Relaxed surfaces of BaNiO2 (Cmcm)

Miller indices refer to the conventional cell with roughly a = 5.8 Å, b = 9.3 Å, c = 4.8 Å. A slab's termination, or an adsorbate's site, needn't be the most stable one. Unless it was free, the lattice is the bulk crystal's, which may come from another functional.

A (131) slab with O2H added as an adsorbate (Ba16HNi16O34, net moment 9 μB), relaxed in r2SCAN+U with the first 19 atoms held:
67
Lattice="7.4425 0 0 -1.6499 14.3364 0 0 0 25.2169" pbc="T T F"
Ba 5.149 10.161 6.836
O 0.071 11.114 6.92
O 1.46 4.499 7.354
Ni -0.703 12.654 7.431
Ni -0.035 5.453 7.507
O 4.856 12.513 7.936
O 5.624 5.611 8.039
O 4.154 8.029 8.002
O 5.047 0.624 8.14
Ba 1.959 2.167 8.079
Ba 1.289 9.151 8.176
Ni 6.779 0.049 8.428
Ni 5.932 7.392 8.394
O -0.483 13.895 8.813
Ba 3.05 5.773 8.927
O 0.237 6.906 8.871
O 6.116 9.201 9.009
O 7.01 1.791 9.105
Ba 2.143 13.069 9.062
Ni 5.258 1.539 9.694
Ni 4.393 8.806 9.675
O 3.474 1.233 10.288
Ba 6.655 4.579 10.333
O 2.665 8.447 10.314
O 1.98 3.55 10.374
O 1.156 10.768 10.439
Ba 5.822 11.858 10.484
Ni 3.715 2.994 10.851
Ni 2.897 10.214 10.898
O 5.443 2.455 11.358
O 3.918 4.783 11.381
Ba -0.188 8.583 11.359
O 4.632 9.633 11.354
Ba 0.723 1.381 11.452
O 3.1 11.999 11.476
Ni 2.207 4.382 12.028
Ni 1.377 11.577 12.128
O 6.511 6.278 12.585
Ba 4.468 0.321 12.734
O 0.522 3.942 12.75
Ba 3.515 7.469 12.813
O -0.334 11.153 12.789
O 5.605 13.531 12.754
Ni 0.739 5.76 13.201
Ni -0.147 12.957 13.33
O 0.929 7.585 13.605
Ba 5.166 4.201 13.727
O 2.448 5.183 13.661
O 1.713 0.426 13.841
Ba 4.363 11.467 13.835
O 1.585 12.382 13.824
Ni -0.819 7.196 14.241
Ni 7.364 0.146 14.419
O 4.107 2.069 14.843
O 5.002 6.564 14.805
O 3.439 9.314 14.928
Ba 0.994 9.815 14.953
O 4.016 13.922 15.015
Ba 1.767 2.966 15.067
Ni 4.722 8.259 15.65
O -0.858 8.374 15.663
O 0.107 1.251 15.9
Ni 5.653 1.386 15.876
Ba 1.49 14.035 15.959
O 4.418 1.357 17.41
O 4.598 0.182 18.292
H 5.559 0.165 18.394

A (131) slab with O2H added as an adsorbate (Ba16HNi16O34, net moment 7 μB), relaxed in r2SCAN+U with the first 19 atoms held:
67
Lattice="7.4425 0 0 -1.6499 14.3364 0 0 0 25.2169" pbc="T T F"
Ba 5.149 10.161 6.836
O 0.071 11.114 6.92
O 1.46 4.499 7.354
Ni -0.703 12.654 7.431
Ni -0.035 5.453 7.507
O 4.856 12.513 7.936
O 5.624 5.611 8.039
O 4.154 8.029 8.002
O 5.047 0.624 8.14
Ba 1.959 2.167 8.079
Ba 1.289 9.151 8.176
Ni 6.779 0.049 8.428
Ni 5.932 7.392 8.394
O -0.483 13.895 8.813
Ba 3.05 5.773 8.927
O 0.237 6.906 8.871
O 6.116 9.201 9.009
O 7.01 1.791 9.105
Ba 2.143 13.069 9.062
Ni 5.258 1.536 9.695
Ni 4.393 8.805 9.676
O 3.473 1.231 10.287
Ba 6.655 4.571 10.328
O 2.666 8.445 10.316
O 1.974 3.549 10.373
O 1.156 10.764 10.441
Ba 5.823 11.86 10.481
Ni 3.711 2.994 10.849
Ni 2.897 10.211 10.9
O 5.442 2.455 11.358
O 3.912 4.786 11.381
Ba -0.189 8.581 11.354
O 4.632 9.63 11.356
Ba 0.722 1.383 11.452
O 3.1 11.996 11.477
Ni 2.198 4.384 12.028
Ni 1.377 11.575 12.129
O 6.503 6.29 12.6
Ba 4.467 0.322 12.723
O 0.509 3.949 12.75
Ba 3.5 7.463 12.809
O -0.334 11.15 12.791
O 5.605 13.528 12.758
Ni 0.726 5.763 13.214
Ni -0.147 12.955 13.334
O 0.92 7.59 13.619
Ba 5.151 4.199 13.712
O 2.438 5.187 13.665
O 1.711 0.421 13.849
Ba 4.358 11.469 13.832
O 1.586 12.378 13.824
Ni -0.825 7.198 14.245
Ni 7.364 0.137 14.428
O 4.106 2.068 14.822
O 4.993 6.573 14.805
O 3.418 9.321 14.942
Ba 0.982 9.833 14.947
O 4.012 13.916 15.018
Ba 1.761 2.957 15.054
O -0.893 8.388 15.631
Ni 4.688 8.258 15.66
O 0.108 1.23 15.916
Ni 5.658 1.394 15.854
Ba 1.501 14.036 15.965
O 4.434 1.371 17.398
O 4.654 0.21 18.287
H 5.619 0.166 18.308

A (131) slab with O2H added as an adsorbate (Ba16HNi16O34, net moment 7 μB), relaxed in r2SCAN+U with the first 19 atoms held:
67
Lattice="7.4425 0 0 -1.6499 14.3364 0 0 0 25.2169" pbc="T T F"
Ba 5.149 10.161 6.836
O 0.071 11.114 6.92
O 1.46 4.499 7.354
Ni -0.703 12.654 7.431
Ni -0.035 5.453 7.507
O 4.856 12.513 7.936
O 5.624 5.611 8.039
O 4.154 8.029 8.002
O 5.047 0.624 8.14
Ba 1.959 2.167 8.079
Ba 1.289 9.151 8.176
Ni 6.779 0.049 8.428
Ni 5.932 7.392 8.394
O -0.483 13.895 8.813
Ba 3.05 5.773 8.927
O 0.237 6.906 8.871
O 6.116 9.201 9.009
O 7.01 1.791 9.105
Ba 2.143 13.069 9.062
Ni 5.259 1.532 9.697
Ni 4.394 8.804 9.676
O 3.473 1.228 10.286
Ba 6.648 4.565 10.328
O 2.667 8.444 10.319
O 1.979 3.551 10.368
O 1.16 10.764 10.444
Ba 5.82 11.859 10.481
Ni 3.713 2.992 10.851
Ni 2.9 10.21 10.905
Ba 0.737 1.381 11.433
O 5.443 2.45 11.366
O 3.918 4.782 11.388
Ba -0.188 8.586 11.353
O 4.635 9.627 11.357
O 3.102 11.996 11.483
Ni 2.194 4.398 12.018
Ni 1.381 11.573 12.133
O 6.473 6.306 12.623
Ba 4.483 0.317 12.719
O 0.496 3.974 12.734
O 5.61 13.524 12.733
Ba 3.504 7.457 12.805
O -0.332 11.146 12.791
Ni 0.708 5.782 13.212
Ni -0.144 12.955 13.322
O 0.901 7.605 13.63
Ba 5.152 4.165 13.728
O 2.424 5.213 13.652
O 1.724 0.428 13.81
Ba 4.366 11.48 13.843
O 1.584 12.382 13.83
Ni 6.605 7.203 14.264
Ni 7.367 0.16 14.387
O 4.992 6.553 14.838
O 4.092 2.067 14.943
O 3.407 9.322 14.94
Ba 0.977 9.855 14.947
Ba 1.734 2.999 15.01
O 4.02 13.927 14.981
O -0.927 8.42 15.613
Ni 4.653 8.241 15.67
O 0.119 1.283 15.842
Ba 1.48 14.098 15.925
Ni 5.657 1.33 15.977
O 4.553 0.978 17.588
O 5.158 2.014 18.419
H 4.404 2.601 18.549

A (131) slab with O2H added as an adsorbate (Ba16HNi16O34, net moment 9 μB), relaxed in r2SCAN+U with the first 19 atoms held:
67
Lattice="7.4425 0 0 -1.6499 14.3364 0 0 0 25.2169" pbc="T T F"
Ba 5.149 10.161 6.836
O 0.071 11.114 6.92
O 1.46 4.499 7.354
Ni -0.703 12.654 7.431
Ni -0.035 5.453 7.507
O 4.856 12.513 7.936
O 5.624 5.611 8.039
O 4.154 8.029 8.002
O 5.047 0.624 8.14
Ba 1.959 2.167 8.079
Ba 1.289 9.151 8.176
Ni 6.779 0.049 8.428
Ni 5.932 7.392 8.394
O -0.483 13.895 8.813
Ba 3.05 5.773 8.927
O 0.237 6.906 8.871
O 6.116 9.201 9.009
O 7.01 1.791 9.105
Ba 2.143 13.069 9.062
Ni 5.259 1.537 9.694
Ni 4.393 8.805 9.676
O 3.473 1.234 10.287
Ba 6.659 4.572 10.325
O 2.666 8.443 10.315
O 1.978 3.552 10.373
O 1.155 10.764 10.44
Ba 5.817 11.858 10.483
Ni 3.714 2.997 10.849
Ni 2.896 10.209 10.903
O 5.444 2.457 11.357
O 3.916 4.786 11.383
Ba -0.188 8.583 11.355
O 4.631 9.628 11.356
Ba 0.728 1.382 11.45
O 3.098 11.993 11.481
Ni 2.202 4.389 12.026
Ni 1.373 11.576 12.128
O 6.504 6.293 12.594
Ba 4.479 0.325 12.727
O 0.514 3.955 12.746
Ba 3.514 7.459 12.809
O -0.339 11.151 12.789
O 5.592 13.525 12.756
Ni 0.729 5.769 13.205
Ni -0.156 12.956 13.33
O 0.922 7.592 13.614
Ba 5.179 4.184 13.713
O 2.439 5.194 13.66
O 1.703 0.424 13.837
Ba 4.353 11.476 13.843
O 1.578 12.382 13.821
Ni -0.823 7.197 14.247
Ni 7.349 0.155 14.416
O 4.12 2.065 14.807
O 5.003 6.561 14.812
O 3.428 9.317 14.944
Ba 0.987 9.824 14.945
O 4.003 13.931 15.032
Ba 1.783 2.981 15.057
Ni 4.704 8.252 15.653
O -0.871 8.377 15.653
O 0.086 1.306 15.858
Ni 5.636 1.391 15.917
Ba 1.466 14.037 15.935
O 4.283 1.467 17.352
O 4.422 0.4 18.376
H 4.164 0.889 19.165

A (131) slab with O2H added as an adsorbate (Ba16HNi16O34, net moment 7 μB), relaxed in r2SCAN+U with the first 19 atoms held:
67
Lattice="7.4425 0 0 -1.6499 14.3364 0 0 0 25.2169" pbc="T T F"
Ba 5.149 10.161 6.836
O 0.071 11.114 6.92
O 1.46 4.499 7.354
Ni -0.703 12.654 7.431
Ni -0.035 5.453 7.507
O 4.856 12.513 7.936
O 5.624 5.611 8.039
O 4.154 8.029 8.002
O 5.047 0.624 8.14
Ba 1.959 2.167 8.079
Ba 1.289 9.151 8.176
Ni 6.779 0.049 8.428
Ni 5.932 7.392 8.394
O -0.483 13.895 8.813
Ba 3.05 5.773 8.927
O 0.237 6.906 8.871
O 6.116 9.201 9.009
O 7.01 1.791 9.105
Ba 2.143 13.069 9.062
Ni 5.256 1.532 9.697
Ni 4.396 8.802 9.677
O 3.468 1.23 10.28
Ba 6.655 4.552 10.314
O 2.669 8.44 10.324
O 1.961 3.551 10.37
O 1.165 10.761 10.445
Ba 5.815 11.87 10.479
Ni 3.7 2.997 10.846
Ni 2.903 10.206 10.909
Ba 0.728 1.394 11.436
O 5.434 2.459 11.361
O 3.897 4.79 11.389
Ba -0.195 8.591 11.354
O 4.639 9.622 11.362
O 3.109 11.992 11.486
Ni 2.167 4.407 12.02
Ni 1.382 11.583 12.126
Ba 4.469 0.322 12.718
O 0.458 4.003 12.734
O 6.421 6.355 12.671
O 5.6 13.538 12.746
Ba 3.473 7.454 12.802
O -0.334 11.166 12.78
Ni 0.672 5.805 13.238
Ni -0.147 12.973 13.317
Ba 5.121 4.182 13.694
O 2.391 5.231 13.655
O 0.859 7.629 13.679
O 1.711 0.44 13.823
Ba 4.376 11.466 13.844
O 1.581 12.399 13.818
Ni 6.561 7.244 14.297
Ni 7.369 0.149 14.411
O 4.084 2.083 14.89
O 4.973 6.555 14.899
O 3.343 9.345 14.931
Ba 0.941 9.92 14.946
Ba 1.722 2.984 15.002
O 4.022 13.928 14.998
O 6.39 8.564 15.518
Ni 4.542 8.228 15.678
O 0.129 1.218 15.916
Ni 5.672 1.392 15.854
Ba 1.479 14.089 15.971
O 4.572 1.211 17.473
H 4.169 14.173 17.934
O 3.231 14.273 18.158

A (131) slab with O2H added as an adsorbate (Ba16HNi16O34, net moment 7 μB), relaxed in r2SCAN+U with the first 19 atoms held:
67
Lattice="7.4425 0 0 -1.6499 14.3364 0 0 0 25.2169" pbc="T T F"
Ba 5.149 10.161 6.836
O 0.071 11.114 6.92
O 1.46 4.499 7.354
Ni -0.703 12.654 7.431
Ni -0.035 5.453 7.507
O 4.856 12.513 7.936
O 5.624 5.611 8.039
O 4.154 8.029 8.002
O 5.047 0.624 8.14
Ba 1.959 2.167 8.079
Ba 1.289 9.151 8.176
Ni 6.779 0.049 8.428
Ni 5.932 7.392 8.394
O -0.483 13.895 8.813
Ba 3.05 5.773 8.927
O 0.237 6.906 8.871
O 6.116 9.201 9.009
O 7.01 1.791 9.105
Ba 2.143 13.069 9.062
Ni 5.259 1.514 9.711
Ni 4.397 8.799 9.679
O 3.476 1.204 10.296
Ba 6.643 4.527 10.307
O 2.67 8.433 10.325
O 1.979 3.541 10.358
O 1.164 10.751 10.448
Ba 5.826 11.859 10.466
Ni 3.71 2.973 10.857
Ni 2.903 10.2 10.907
Ba 0.733 1.375 11.405
O 5.435 2.429 11.386
O 3.918 4.767 11.39
Ba -0.186 8.58 11.359
O 4.64 9.619 11.363
O 3.106 11.984 11.486
Ni 2.18 4.404 12.002
Ni 1.388 11.561 12.138
O 0.462 4.012 12.71
O 6.413 6.346 12.694
O 5.632 13.515 12.692
Ba 4.429 0.293 12.784
Ba 3.486 7.455 12.808
O -0.326 11.141 12.794
Ni 0.678 5.808 13.225
Ni -0.128 12.956 13.293
O 2.403 5.237 13.633
O 1.747 0.454 13.738
Ba 5.125 4.16 13.708
O 0.86 7.627 13.682
Ba 4.396 11.428 13.8
O 1.58 12.385 13.838
Ni 7.406 0.155 14.327
Ni 6.569 7.232 14.315
O 4.977 6.542 14.915
O 3.362 9.314 14.913
O 4.123 13.858 14.938
Ba 1.708 3.043 14.96
Ba 0.973 9.924 14.983
O 4.057 2.066 15.075
O 6.426 8.522 15.56
Ni 4.569 8.23 15.691
O 0.15 1.235 15.835
Ni 5.652 1.258 15.91
Ba 1.102 14.164 16.08
H 3.837 13.335 16.471
O 3.327 13.323 17.342
O 4.741 0.44 17.476

A (131) slab with OH added as an adsorbate (Ba16HNi16O33, net moment 7 μB), relaxed in r2SCAN+U with the first 19 atoms held:
66
Lattice="7.4425 0 0 -1.6499 14.3364 0 0 0 25.2169" pbc="T T F"
Ba 5.149 10.161 6.836
O 0.071 11.114 6.92
O 1.46 4.499 7.354
Ni -0.703 12.654 7.431
Ni -0.035 5.453 7.507
O 4.856 12.513 7.936
O 5.624 5.611 8.039
O 4.154 8.029 8.002
O 5.047 0.624 8.14
Ba 1.959 2.167 8.079
Ba 1.289 9.151 8.176
Ni 6.779 0.049 8.428
Ni 5.932 7.392 8.394
O -0.483 13.895 8.813
Ba 3.05 5.773 8.927
O 0.237 6.906 8.871
O 6.116 9.201 9.009
O 7.01 1.791 9.105
Ba 2.143 13.069 9.062
Ni 5.274 1.513 9.702
Ni 4.38 8.843 9.666
O 3.489 1.188 10.298
O 2.018 3.527 10.345
O 2.646 8.524 10.302
Ba 6.629 4.59 10.363
O 1.107 10.807 10.518
Ba 5.853 11.864 10.47
Ni 3.743 2.961 10.852
Ni 2.869 10.275 10.911
O 4.613 9.698 11.337
Ba 0.74 1.45 11.444
O 5.469 2.417 11.382
O 3.962 4.754 11.356
Ba -0.23 8.542 11.374
O 3.064 12.06 11.506
Ni 2.23 4.392 11.987
Ni 1.344 11.63 12.19
Ba 4.564 0.228 12.574
O 6.422 6.298 12.647
O 0.521 3.973 12.697
Ba 3.395 7.596 12.849
O 5.571 13.627 12.844
O -0.37 11.251 12.852
Ni 0.705 5.793 13.183
Ni -0.176 13.045 13.39
O 2.459 5.244 13.61
Ba 5.02 4.425 13.743
O 0.863 7.616 13.653
O 1.694 0.526 13.921
Ba 4.394 11.492 13.916
O 1.56 12.47 13.887
Ni 6.56 7.236 14.29
Ni 7.326 0.271 14.476
O 4.848 6.96 14.865
Ba 1.62 3.171 15.005
O 3.436 9.305 14.962
Ba 0.884 9.819 15.036
O 3.928 14.176 15.043
O 4 2.264 15.438
Ni 5.021 8.692 15.565
Ni 5.659 1.658 15.813
O 0.016 1.421 15.946
O -0.76 8.133 15.868
Ba 1.472 14.133 15.854
O 5.611 10.466 16.096
H 5.273 10.626 16.981

A (131) slab with OH added as an adsorbate (Ba16HNi16O33, net moment 7 μB), relaxed in r2SCAN+U with the first 19 atoms held:
66
Lattice="7.4425 0 0 -1.6499 14.3364 0 0 0 25.2169" pbc="T T F"
Ba 5.149 10.161 6.836
O 0.071 11.114 6.92
O 1.46 4.499 7.354
Ni -0.703 12.654 7.431
Ni -0.035 5.453 7.507
O 4.856 12.513 7.936
O 5.624 5.611 8.039
O 4.154 8.029 8.002
O 5.047 0.624 8.14
Ba 1.959 2.167 8.079
Ba 1.289 9.151 8.176
Ni 6.779 0.049 8.428
Ni 5.932 7.392 8.394
O -0.483 13.895 8.813
Ba 3.05 5.773 8.927
O 0.237 6.906 8.871
O 6.116 9.201 9.009
O 7.01 1.791 9.105
Ba 2.143 13.069 9.062
Ni 5.273 1.514 9.701
Ni 4.379 8.846 9.664
O 3.488 1.189 10.298
O 2.015 3.527 10.347
O 2.643 8.531 10.3
Ba 6.629 4.587 10.36
O 1.113 10.816 10.528
Ba 5.845 11.871 10.494
Ni 3.742 2.962 10.853
Ni 2.875 10.279 10.918
O 4.618 9.694 11.332
Ba 0.743 1.449 11.445
O 5.468 2.419 11.381
O 3.958 4.755 11.36
Ba -0.232 8.545 11.374
O 3.074 12.061 11.522
Ni 2.224 4.391 11.989
Ni 1.35 11.641 12.196
Ba 4.565 0.228 12.575
O 0.516 3.974 12.698
O 6.418 6.3 12.654
Ba 3.399 7.584 12.821
O -0.365 11.265 12.858
O 5.573 13.635 12.854
Ni 0.7 5.794 13.187
Ni -0.172 13.056 13.397
O 2.453 5.242 13.612
O 0.858 7.614 13.654
Ba 5.017 4.429 13.751
O 1.694 0.536 13.93
O 1.562 12.481 13.896
Ba 4.389 11.521 13.967
Ni 6.552 7.248 14.292
Ni 7.326 0.284 14.481
O 4.842 6.957 14.859
O 3.414 9.289 14.872
Ba 1.617 3.178 15.009
Ba 0.89 9.815 15.006
O 3.928 14.191 15.044
O 3.996 2.272 15.446
Ni 4.971 8.689 15.548
Ni 5.656 1.669 15.818
O -0.794 8.181 15.864
Ba 1.474 14.143 15.865
O 0.013 1.433 15.952
O 5.444 10.457 16.162
H 5.562 10.347 17.111

A (131) slab with OH added as an adsorbate (Ba16HNi16O33, net moment 9 μB), relaxed in r2SCAN+U with the first 19 atoms held:
66
Lattice="7.4425 0 0 -1.6499 14.3364 0 0 0 25.2169" pbc="T T F"
Ba 5.149 10.161 6.836
O 0.071 11.114 6.92
O 1.46 4.499 7.354
Ni -0.703 12.654 7.431
Ni -0.035 5.453 7.507
O 4.856 12.513 7.936
O 5.624 5.611 8.039
O 4.154 8.029 8.002
O 5.047 0.624 8.14
Ba 1.959 2.167 8.079
Ba 1.289 9.151 8.176
Ni 6.779 0.049 8.428
Ni 5.932 7.392 8.394
O -0.483 13.895 8.813
Ba 3.05 5.773 8.927
O 0.237 6.906 8.871
O 6.116 9.201 9.009
O 7.01 1.791 9.105
Ba 2.143 13.069 9.062
Ni 5.266 1.517 9.705
Ni 4.386 8.836 9.664
O 3.481 1.188 10.301
O 2.651 8.508 10.29
O 1.984 3.523 10.368
Ba 6.618 4.583 10.379
Ba 5.884 11.856 10.438
O 1.128 10.804 10.495
Ni 3.715 2.961 10.868
Ni 2.883 10.26 10.9
O 4.624 9.682 11.339
O 5.449 2.419 11.38
O 3.914 4.756 11.385
Ba -0.211 8.528 11.359
Ba 0.736 1.439 11.461
O 3.099 12.028 11.513
Ni 2.178 4.391 12.02
Ni 1.368 11.619 12.177
Ba 4.607 0.172 12.584
O 0.471 3.982 12.733
O 6.38 6.283 12.658
Ba 3.386 7.491 12.769
O -0.342 11.237 12.822
O 5.578 13.593 12.85
Ni 0.641 5.809 13.235
Ni -0.161 13.028 13.381
O 2.393 5.242 13.644
O 0.762 7.663 13.655
Ba 5.032 4.354 13.756
Ba 4.551 11.265 13.76
O 1.704 0.496 13.928
O 1.569 12.45 13.871
Ni 6.395 7.392 14.194
Ni 7.337 0.232 14.486
O 3.352 9.306 14.719
O 4.808 6.706 14.827
Ba 1.636 3.139 15.027
Ba 0.947 9.809 15.032
O 3.946 14.149 15.05
O 6.194 8.794 15.443
O 4.008 2.22 15.473
Ni 5.676 1.624 15.833
Ni 4.449 8.299 15.794
Ba 1.515 14.09 15.861
O 0.034 1.386 15.953
O 3.653 8.182 17.438
H 3.825 7.332 17.856

A (131) slab with OH added as an adsorbate (Ba16HNi16O33, net moment 9 μB), relaxed in r2SCAN+U with the first 19 atoms held:
66
Lattice="7.4425 0 0 -1.6499 14.3364 0 0 0 25.2169" pbc="T T F"
Ba 5.149 10.161 6.836
O 0.071 11.114 6.92
O 1.46 4.499 7.354
Ni -0.703 12.654 7.431
Ni -0.035 5.453 7.507
O 4.856 12.513 7.936
O 5.624 5.611 8.039
O 4.154 8.029 8.002
O 5.047 0.624 8.14
Ba 1.959 2.167 8.079
Ba 1.289 9.151 8.176
Ni 6.779 0.049 8.428
Ni 5.932 7.392 8.394
O -0.483 13.895 8.813
Ba 3.05 5.773 8.927
O 0.237 6.906 8.871
O 6.116 9.201 9.009
O 7.01 1.791 9.105
Ba 2.143 13.069 9.062
Ni 5.262 1.526 9.702
Ni 4.39 8.842 9.657
O 3.476 1.201 10.297
O 2.653 8.516 10.286
O 1.969 3.532 10.373
Ba 6.623 4.585 10.366
Ba 5.887 11.867 10.43
O 1.135 10.811 10.498
Ni 3.703 2.971 10.871
Ni 2.893 10.269 10.897
O 4.639 9.691 11.32
Ba 0.736 1.434 11.45
O 5.438 2.432 11.38
O 3.895 4.763 11.399
Ba -0.208 8.595 11.433
O 3.108 12.035 11.518
Ni 2.151 4.4 12.025
Ni 1.373 11.617 12.189
Ba 4.606 0.167 12.573
O 0.438 3.998 12.732
O 6.332 6.316 12.716
Ba 3.443 7.436 12.66
O -0.346 11.253 12.808
O 5.591 13.618 12.832
Ni 0.605 5.817 13.263
Ni -0.152 13.035 13.377
O 2.362 5.251 13.648
O 0.727 7.642 13.74
Ba 5.032 4.315 13.75
Ba 4.565 11.307 13.769
O 1.716 0.506 13.93
O 1.569 12.443 13.885
Ni 6.362 7.386 14.286
O 3.414 9.253 14.426
Ni 7.346 0.242 14.478
O 4.779 6.661 14.916
Ba 1.641 3.126 15.015
O 3.955 14.151 15.04
Ba 1.105 9.614 15.273
O 4.015 2.219 15.474
O 6.199 8.764 15.58
Ni 4.406 8.309 15.682
Ni 5.681 1.621 15.833
Ba 1.518 14.065 15.854
O 0.038 1.384 15.957
O 3.146 8.686 17.041
H 3.307 8.244 17.879

A (131) slab with OH added as an adsorbate (Ba16HNi16O33, net moment 7 μB), relaxed in r2SCAN+U with the first 19 atoms held:
66
Lattice="7.4425 0 0 -1.6499 14.3364 0 0 0 25.2169" pbc="T T F"
Ba 5.149 10.161 6.836
O 0.071 11.114 6.92
O 1.46 4.499 7.354
Ni -0.703 12.654 7.431
Ni -0.035 5.453 7.507
O 4.856 12.513 7.936
O 5.624 5.611 8.039
O 4.154 8.029 8.002
O 5.047 0.624 8.14
Ba 1.959 2.167 8.079
Ba 1.289 9.151 8.176
Ni 6.779 0.049 8.428
Ni 5.932 7.392 8.394
O -0.483 13.895 8.813
Ba 3.05 5.773 8.927
O 0.237 6.906 8.871
O 6.116 9.201 9.009
O 7.01 1.791 9.105
Ba 2.143 13.069 9.062
Ni 5.273 1.516 9.701
Ni 4.379 8.85 9.66
O 3.487 1.193 10.298
O 2.641 8.537 10.294
O 2.012 3.53 10.351
Ba 6.627 4.591 10.365
O 1.111 10.822 10.534
Ba 5.843 11.877 10.501
Ni 3.739 2.965 10.856
Ni 2.875 10.284 10.918
O 4.62 9.698 11.324
Ba 0.743 1.454 11.449
O 5.467 2.421 11.38
O 3.954 4.758 11.368
Ba -0.231 8.548 11.37
O 3.077 12.061 11.53
Ni 2.219 4.393 11.995
Ni 1.354 11.643 12.203
Ba 4.569 0.226 12.575
O 0.508 3.98 12.703
O 6.412 6.311 12.666
Ba 3.414 7.56 12.781
O -0.363 11.264 12.871
O 5.581 13.636 12.859
Ni 0.693 5.801 13.195
Ni -0.166 13.056 13.408
O 2.445 5.245 13.617
O 0.853 7.622 13.652
Ba 5.018 4.434 13.764
O 1.706 0.538 13.935
O 1.57 12.478 13.907
Ba 4.404 11.521 13.987
Ni 6.543 7.277 14.291
Ni 7.336 0.289 14.483
O 3.381 9.264 14.78
O 4.837 6.946 14.853
Ba 1.625 3.182 15.016
Ba 0.933 9.806 14.966
O 3.935 14.205 15.041
O 4.006 2.286 15.465
Ni 4.885 8.668 15.568
Ni 5.669 1.68 15.825
O -0.843 8.267 15.847
Ba 1.494 14.152 15.873
O 0.024 1.437 15.955
O 5.157 10.399 16.303
H 5.745 10.232 17.044

A (131) slab with O added as an adsorbate (Ba16Ni16O33, net moment 10 μB), relaxed in r2SCAN+U with the first 19 atoms held:
65
Lattice="7.4425 0 0 -1.6499 14.3364 0 0 0 25.2169" pbc="T T F"
Ba 5.149 10.161 6.836
O 0.071 11.114 6.92
O 1.46 4.499 7.354
Ni -0.703 12.654 7.431
Ni -0.035 5.453 7.507
O 4.856 12.513 7.936
O 5.624 5.611 8.039
O 4.154 8.029 8.002
O 5.047 0.624 8.14
Ba 1.959 2.167 8.079
Ba 1.289 9.151 8.176
Ni 6.779 0.049 8.428
Ni 5.932 7.392 8.394
O -0.483 13.895 8.813
Ba 3.05 5.773 8.927
O 0.237 6.906 8.871
O 6.116 9.201 9.009
O 7.01 1.791 9.105
Ba 2.143 13.069 9.062
Ni 4.393 8.855 9.646
Ni 5.257 1.535 9.698
O 3.469 1.219 10.297
O 2.647 8.546 10.281
O 1.953 3.546 10.399
Ba 6.622 4.579 10.352
O 1.151 10.844 10.511
Ba 5.798 11.941 10.509
Ni 3.692 2.981 10.887
Ni 2.911 10.296 10.904
O 4.664 9.702 11.288
O 5.434 2.448 11.374
O 3.881 4.766 11.427
Ba -0.215 8.7 11.43
Ba 0.743 1.436 11.454
O 3.132 12.065 11.52
Ni 2.129 4.422 12.045
Ni 1.389 11.685 12.174
Ba 4.619 0.177 12.586
Ba 3.46 7.451 12.587
O 0.41 4.042 12.745
O 6.304 6.367 12.755
O -0.327 11.314 12.808
O 5.572 13.639 12.885
Ni 0.582 5.848 13.293
Ni -0.156 13.087 13.393
O 2.333 5.283 13.669
Ba 4.953 4.381 13.805
O 0.712 7.652 13.763
O 1.574 12.519 13.878
O 1.694 0.555 13.963
Ba 4.57 11.339 14.025
O 3.184 9.325 14.075
Ni 6.372 7.437 14.278
Ni 7.33 0.286 14.513
Ba 1.606 3.126 15.029
O 4.777 6.866 14.96
O 6.054 9.053 14.993
Ba 1.055 9.936 15.067
O 3.939 14.214 15.071
O 4.007 2.296 15.488
Ni 4.214 8.584 15.616
Ni 5.665 1.681 15.86
Ba 1.537 14.107 15.883
O 0.017 1.425 15.996
O 3.411 9.891 16.528

A (131) slab with O added as an adsorbate (Ba16Ni16O33, net moment 6 μB), relaxed in r2SCAN+U with the first 19 atoms held:
65
Lattice="7.4425 0 0 -1.6499 14.3364 0 0 0 25.2169" pbc="T T F"
Ba 5.149 10.161 6.836
O 0.071 11.114 6.92
O 1.46 4.499 7.354
Ni -0.703 12.654 7.431
Ni -0.035 5.453 7.507
O 4.856 12.513 7.936
O 5.624 5.611 8.039
O 4.154 8.029 8.002
O 5.047 0.624 8.14
Ba 1.959 2.167 8.079
Ba 1.289 9.151 8.176
Ni 6.779 0.049 8.428
Ni 5.932 7.392 8.394
O -0.483 13.895 8.813
Ba 3.05 5.773 8.927
O 0.237 6.906 8.871
O 6.116 9.201 9.009
O 7.01 1.791 9.105
Ba 2.143 13.069 9.062
Ni 4.388 8.869 9.638
Ni 5.261 1.535 9.699
O 3.475 1.221 10.301
O 2.642 8.567 10.269
O 1.968 3.549 10.404
Ba 6.622 4.608 10.389
O 1.14 10.86 10.539
Ba 5.827 11.926 10.528
Ni 3.706 2.983 10.891
Ni 2.903 10.306 10.916
O 4.651 9.711 11.279
O 5.447 2.443 11.375
O 3.901 4.767 11.434
Ba -0.213 8.657 11.405
Ba 0.731 1.458 11.461
O 3.123 12.069 11.555
Ni 2.149 4.421 12.056
Ni 1.387 11.669 12.214
Ba 3.496 7.395 12.514
Ba 4.594 0.216 12.59
O 6.323 6.351 12.727
O 0.433 4.044 12.759
O -0.33 11.297 12.865
O 5.598 13.645 12.89
Ni 0.601 5.871 13.28
Ni -0.14 13.075 13.424
O 2.36 5.297 13.67
O 0.717 7.704 13.713
Ba 4.986 4.461 13.845
O 1.592 12.492 13.921
O 1.726 0.55 13.967
O 3.331 9.239 14.096
Ba 4.507 11.474 14.066
Ni 6.352 7.515 14.214
Ni 7.357 0.299 14.511
O 4.718 7.018 14.881
Ba 1.633 3.152 15.03
Ba 1.081 9.847 15.061
O 3.96 14.222 15.064
O 6.047 8.988 15.308
O 4.03 2.309 15.485
Ni 4.293 8.734 15.499
Ni 5.686 1.694 15.848
Ba 1.553 14.113 15.901
O 0.039 1.441 15.989
O 3.519 10.028 16.361
